Relaxed point defects in Zr4AlC2 (P63/mmc)

Each is one defect in a periodic cell, named by the atoms that it adds and removes. Nearby atoms may have rearranged, and its site needn't be the most stable one. Unless it was free, the lattice is the bulk crystal's, which may come from another functional.

One C vacancy (Al14C27Zr56), relaxed in r2SCAN:
97
Lattice="-8.3163 -2.8809 0 6.6531 -5.7617 0 0 0 25.3734" pbc="T T T"
Zr -1.691 -6.703 1.407
Zr 1.693 -6.708 1.407
Zr -6.655 -3.874 1.407
Zr -3.32 -3.838 1.452
Zr -0.006 -3.837 1.452
Zr 3.327 -3.841 1.453
Zr -1.664 -0.967 1.452
C -4.987 -4.797 2.701
C -1.658 -4.808 2.711
C 1.658 -4.801 2.701
C 4.992 -4.806 2.701
C -3.335 -1.922 2.711
C 0.003 -1.913 2.711
Zr -3.319 -5.768 3.96
Zr 3.317 -5.765 3.96
Zr 0.005 -5.71 3.983
Zr -4.947 -2.911 3.983
Zr -1.663 -2.881 3.97
Zr 1.665 -2.871 3.96
Zr -0.048 -0.022 3.983
Al -1.633 -6.735 6.339
Al 1.637 -6.742 6.339
Al -3.377 -3.851 6.335
Al 0.034 -3.881 6.335
Al -6.657 -3.808 6.339
Al 3.327 -3.841 6.331
Al -1.646 -0.911 6.335
Zr -1.661 -8.639 8.724
Zr -3.325 -5.765 8.719
Zr 0.002 -5.765 8.724
Zr 3.323 -5.762 8.719
Zr -4.994 -2.881 8.724
Zr -1.663 -2.881 8.71
Zr 1.665 -2.878 8.719
C 0 -7.682 9.986
C -4.989 -4.802 9.977
C -1.663 -4.8 9.971
C 1.663 -4.8 9.977
C 4.989 -4.802 9.977
C -3.325 -1.922 9.971
C -0.002 -1.921 9.971
Zr -1.664 -6.72 11.238
Zr 1.666 -6.722 11.238
Zr -6.654 -3.843 11.238
Zr -3.324 -3.841 11.233
Zr -0.001 -3.839 11.233
Zr 3.327 -3.841 11.236
Zr -1.664 -0.962 11.233
Zr 0 -7.682 14.135
Zr -4.99 -4.801 14.134
Zr -1.663 -4.802 14.133
Zr 1.663 -4.801 14.134
Zr 4.99 -4.802 14.134
Zr -3.327 -1.921 14.133
Zr 0 -1.92 14.133
C -1.663 -6.722 15.393
C 1.663 -6.722 15.393
C -6.653 -3.841 15.393
C -3.327 -3.841 15.393
C 0 -3.841 15.393
C 3.327 -3.841 15.393
C -1.663 -0.96 15.393
Zr -3.326 -5.762 16.648
Zr 0 -5.762 16.648
Zr 3.327 -5.762 16.648
Zr -4.99 -2.881 16.648
Zr -1.663 -2.881 16.648
Zr 1.663 -2.881 16.648
Zr 0 0 16.648
Al 0 -7.682 19.035
Al -4.988 -4.8 19.032
Al -1.66 -4.801 19.032
Al 1.661 -4.801 19.032
Al 4.991 -4.804 19.032
Al -3.328 -1.923 19.032
Al -0.002 -1.918 19.032
Zr -3.326 -5.762 21.414
Zr 0 -5.765 21.421
Zr 3.326 -5.762 21.414
Zr -8.313 -2.88 21.421
Zr -4.992 -2.879 21.421
Zr -1.663 -2.881 21.415
Zr 1.663 -2.881 21.414
C -1.662 -6.724 22.674
C 1.661 -6.722 22.674
C -6.652 -3.839 22.674
C -3.327 -3.841 22.67
C 0 -3.842 22.67
C 3.327 -3.841 22.669
C -1.663 -0.96 22.67
Zr -4.991 -4.803 23.928
Zr -1.668 -4.802 23.93
Zr 1.665 -4.802 23.928
Zr 4.989 -4.8 23.928
Zr -3.325 -1.916 23.93
Zr 0.003 -1.924 23.93
Zr 0 -7.682 23.969
